Relaxed crystal structures

WReAlSi (P4/nmm), relaxed in r2SCAN:
{"group": "P4/nmm", "origin": 2, "cell": {"a": 3.143, "c": 11.388}, "sites": [["Al", "2c", 0.25, 0.25, 0.0659], ["Re", "2c", 0.25, 0.25, 0.8133], ["W", "2c", 0.25, 0.25, 0.327], ["Si", "2c", 0.25, 0.25, 0.5594]]}

W3AlSi (P4/nmm), relaxed in r2SCAN:
{"group": "P4/nmm", "origin": 2, "cell": {"a": 3.195, "c": 14.622}, "sites": [["Al", "2c", 0.25, 0.25, 0.0508], ["W", "2c", 0.25, 0.25, 0.8468], ["W", "2c", 0.25, 0.25, 0.2543], ["W", "2c", 0.25, 0.25, 0.633], ["Si", "2c", 0.25, 0.25, 0.4524]]}

W4ReAlSi4 (P4/nmm), relaxed in r2SCAN:
{"group": "P4/nmm", "origin": 2, "cell": {"a": 3.158, "c": 28.122}, "sites": [["Al", "2c", 0.25, 0.25, 0.0265], ["Re", "2c", 0.25, 0.25, 0.9247], ["W", "2c", 0.25, 0.25, 0.1318], ["Si", "2c", 0.25, 0.25, 0.822], ["Si", "2c", 0.25, 0.25, 0.227], ["W", "2c", 0.25, 0.25, 0.7288], ["W", "2c", 0.25, 0.25, 0.3313], ["Si", "2c", 0.25, 0.25, 0.6241], ["Si", "2c", 0.25, 0.25, 0.4254], ["W", "2c", 0.25, 0.25, 0.5298]]}

W2ReAl2 (Cmmm), relaxed in r2SCAN:
{"group": "Cmmm", "cell": {"a": 4.5, "b": 14.817, "c": 4.5}, "sites": [["W", "2b", 0.5, 0, 0], ["W", "2d", 0, 0, 0.5], ["Re", "4i", 0, 0.1047, 0], ["W", "4j", 0, 0.3985, 0.5], ["Al", "4i", 0, 0.2996, 0], ["Al", "4j", 0, 0.2, 0.5]]}

W8ReAl2Si6 (I4mm), relaxed in r2SCAN:
{"group": "I4mm", "cell": {"a": 3.175, "c": 48.201}, "sites": [["Al", "2a", 0, 0, 0], ["Re", "2a", 0, 0, 0.53], ["W", "2a", 0, 0, 0.0603], ["W", "2a", 0, 0, 0.5949], ["Si", "2a", 0, 0, 0.1206], ["Si", "2a", 0, 0, 0.6494], ["W", "2a", 0, 0, 0.1756], ["W", "2a", 0, 0, 0.7099], ["Si", "2a", 0, 0, 0.2362], ["Si", "2a", 0, 0, 0.7649], ["W", "2a", 0, 0, 0.2907], ["W", "2a", 0, 0, 0.8258], ["Si", "2a", 0, 0, 0.3517], ["Si", "2a", 0, 0, 0.8805], ["W", "2a", 0, 0, 0.4072], ["W", "2a", 0, 0, 0.9392], ["Al", "2a", 0, 0, 0.4694]]}
